Relaxed structures: P63/mmc WS2(0001) on P63mc AlN(11-20)

6 cells of WS2(0001) on 2 of AlN(11-20), with [1-100] along [1-100]; the film is strained by +4.6% and −2.1% in the plane and +0.1% along its normal. The learned potential PET-MAD placed the film on the substrate, for up to three pairs of terminations. DFT then relaxed up to 6 Å on each side of the interface, with the rest of the substrate held and the rest of the film rigid, and the same atoms of each slab alone.

The interface (48 Al, 48 N, 48 S and 24 W atoms), relaxed in r2SCAN+rVV10:
168
Lattice="0 5.3721 0 -9.9436 0 0 0 0 56" pbc="T T F"
N -6.837 0.896 7.328
N -1.865 0.896 7.328
N -9.321 4.478 7.329
N -4.349 4.478 7.329
Al -5.074 0.734 7.499
Al -0.103 0.734 7.499
Al -7.559 4.64 7.496
Al -2.587 4.64 7.496
N -9.352 1.79 8.849
Al -7.456 1.804 8.811
N -4.381 1.79 8.849
Al -2.484 1.804 8.811
N -6.867 3.582 8.847
Al -4.971 3.568 8.81
N -1.895 3.582 8.847
Al 0.001 3.568 8.81
N -6.881 0.905 10.404
Al -4.981 0.891 10.423
N -1.909 0.905 10.404
Al -0.009 0.891 10.423
N -9.366 4.468 10.404
Al -7.466 4.482 10.422
N -4.394 4.468 10.404
Al -2.494 4.482 10.422
N -9.361 1.79 11.957
Al -7.466 1.794 11.959
N -4.389 1.79 11.957
Al -2.494 1.794 11.959
N -6.876 3.582 11.956
Al -4.98 3.579 11.958
N -1.904 3.582 11.956
Al -0.009 3.579 11.958
N -6.878 0.895 13.505
Al -4.98 0.895 13.505
N -1.906 0.895 13.505
Al -0.008 0.895 13.505
N -9.364 4.477 13.505
Al -7.466 4.477 13.505
N -4.392 4.477 13.505
Al -2.494 4.477 13.505
N -9.364 1.791 15.056
Al -7.466 1.791 15.056
N -4.392 1.791 15.056
Al -2.494 1.791 15.056
N -6.878 3.581 15.056
Al -4.98 3.581 15.056
N -1.906 3.581 15.056
Al -0.008 3.581 15.056
N -6.878 0.895 16.607
Al -4.98 0.895 16.607
N -1.906 0.895 16.607
Al -0.008 0.895 16.607
N -9.364 4.477 16.607
Al -7.466 4.477 16.607
N -4.392 4.477 16.607
Al -2.494 4.477 16.607
N -9.364 1.791 18.157
Al -7.466 1.791 18.157
N -4.392 1.791 18.157
Al -2.494 1.791 18.157
N -6.878 3.581 18.157
Al -4.98 3.581 18.157
N -1.906 3.581 18.157
Al -0.008 3.581 18.157
N -6.874 0.893 19.704
Al -4.976 0.893 19.712
N -1.907 0.895 19.711
Al -0.01 0.895 19.71
N -9.362 4.477 19.709
Al -7.465 4.477 19.709
N -4.39 4.474 19.709
Al -2.493 4.475 19.712
Al -7.465 1.793 21.24
N -9.364 1.782 21.259
N -4.392 1.78 21.264
Al -2.493 1.791 21.261
N -6.882 3.587 21.257
Al -4.981 3.573 21.252
N -1.903 3.585 21.26
Al -0.005 3.578 21.254
N -6.863 0.889 22.807
N -1.892 0.883 22.828
Al -0.002 0.888 22.847
N -9.349 4.482 22.83
Al -7.45 4.485 22.848
N -4.378 4.474 22.814
Al -2.49 4.476 22.846
Al -4.966 0.88 22.853
Al -7.545 1.948 24.155
Al -2.569 1.898 24.235
Al -5.022 3.432 24.207
Al -0.117 3.447 24.198
N -9.321 1.816 24.319
N -4.348 1.773 24.343
N -6.803 3.57 24.317
N -1.894 3.563 24.329
S -5.702 1.189 27.146
S -2.294 1.182 27.071
S -4.024 3.878 27.08
S -0.585 3.876 27.142
S -8.905 1.192 27.212
S -7.323 3.9 27.218
W -3.987 0.325 28.629
W -2.318 3.009 28.615
W -0.65 0.32 28.685
W -5.646 3.004 28.695
W -7.293 0.317 28.778
W -8.939 2.999 28.76
S -5.586 1.194 30.249
S -2.337 1.208 30.174
S -3.953 3.889 30.181
S -0.708 3.877 30.23
S -8.978 1.178 30.302
S -7.27 3.861 30.307
S -7.29 1.94 33.397
S -3.975 1.94 33.397
S -0.661 1.94 33.397
S -8.947 4.626 33.397
S -5.633 4.626 33.397
S -2.318 4.626 33.397
W -7.29 0.129 34.948
W -3.975 0.129 34.948
W -0.661 0.129 34.948
W -8.947 2.815 34.948
W -5.633 2.815 34.948
W -2.318 2.815 34.948
S -7.29 1.939 36.498
S -3.976 1.939 36.498
S -0.661 1.939 36.498
S -8.947 4.625 36.498
S -5.633 4.625 36.498
S -2.318 4.625 36.498
S -7.29 0.131 39.61
S -3.976 0.131 39.61
S -0.661 0.131 39.61
S -8.948 2.817 39.61
S -5.633 2.817 39.61
S -2.319 2.817 39.61
W -7.29 1.942 41.161
W -3.976 1.942 41.161
W -0.661 1.942 41.161
W -8.947 4.628 41.161
W -5.633 4.628 41.161
W -2.318 4.628 41.161
S -7.291 0.132 42.711
S -3.976 0.132 42.711
S -0.662 0.132 42.711
S -8.948 2.818 42.711
S -5.634 2.818 42.711
S -2.319 2.818 42.711
S -7.289 1.966 45.776
S -3.975 1.966 45.776
S -0.66 1.966 45.776
S -8.946 4.652 45.776
S -5.632 4.652 45.776
S -2.317 4.652 45.776
W -7.29 0.153 47.326
W -3.975 0.153 47.326
W -0.66 0.153 47.326
W -8.947 2.839 47.326
W -5.632 2.839 47.326
W -2.318 2.839 47.326
S -7.288 1.962 48.877
S -3.974 1.962 48.877
S -0.659 1.962 48.877
S -8.945 4.648 48.877
S -5.631 4.648 48.877
S -2.316 4.648 48.877

The strained slab of P63/mmc WS2(0001) alone (48 S and 24 W atoms), relaxed in r2SCAN+rVV10:
72
Lattice="0 5.3721 0 -9.9436 0 0 0 0 35.84" pbc="T T F"
S -8.94 1.152 7.077
S -5.626 1.152 7.077
S -2.311 1.152 7.077
S -7.283 3.838 7.077
S -3.968 3.838 7.077
S -0.654 3.838 7.076
W -7.283 0.279 8.625
W -3.968 0.279 8.625
W -0.654 0.279 8.625
W -8.94 2.965 8.625
W -5.626 2.965 8.624
W -2.311 2.965 8.624
S -8.94 1.153 10.171
S -5.626 1.153 10.171
S -2.311 1.153 10.171
S -7.283 3.838 10.171
S -3.968 3.838 10.171
S -0.654 3.838 10.171
S -7.282 1.967 13.226
S -3.968 1.967 13.226
S -0.653 1.967 13.226
S -8.94 4.653 13.226
S -5.625 4.653 13.226
S -2.31 4.653 13.226
W -7.282 0.156 14.776
W -3.968 0.156 14.776
W -0.653 0.156 14.776
W -8.939 2.842 14.776
W -5.625 2.842 14.776
W -2.31 2.842 14.776
S -7.283 1.966 16.326
S -3.968 1.966 16.326
S -0.653 1.966 16.326
S -8.94 4.652 16.326
S -5.625 4.652 16.326
S -2.311 4.652 16.326
S -7.283 0.158 19.439
S -3.968 0.158 19.439
S -0.654 0.158 19.439
S -8.94 2.844 19.439
S -5.625 2.844 19.439
S -2.311 2.844 19.439
W -7.283 1.969 20.989
W -3.968 1.969 20.989
W -0.653 1.969 20.989
W -8.94 4.655 20.989
W -5.625 4.655 20.989
W -2.311 4.655 20.989
S -7.283 0.159 22.54
S -3.969 0.159 22.54
S -0.654 0.159 22.54
S -8.941 2.845 22.54
S -5.626 2.845 22.54
S -2.312 2.845 22.54
S -7.282 1.993 25.604
S -3.967 1.993 25.604
S -0.652 1.993 25.604
S -8.939 4.679 25.604
S -5.624 4.679 25.604
S -2.31 4.679 25.604
W -7.282 0.18 27.155
W -3.967 0.18 27.155
W -0.653 0.18 27.155
W -8.939 2.866 27.155
W -5.625 2.866 27.155
W -2.31 2.866 27.155
S -7.281 1.989 28.705
S -3.966 1.989 28.705
S -0.651 1.989 28.705
S -8.938 4.675 28.705
S -5.623 4.675 28.705
S -2.309 4.675 28.705
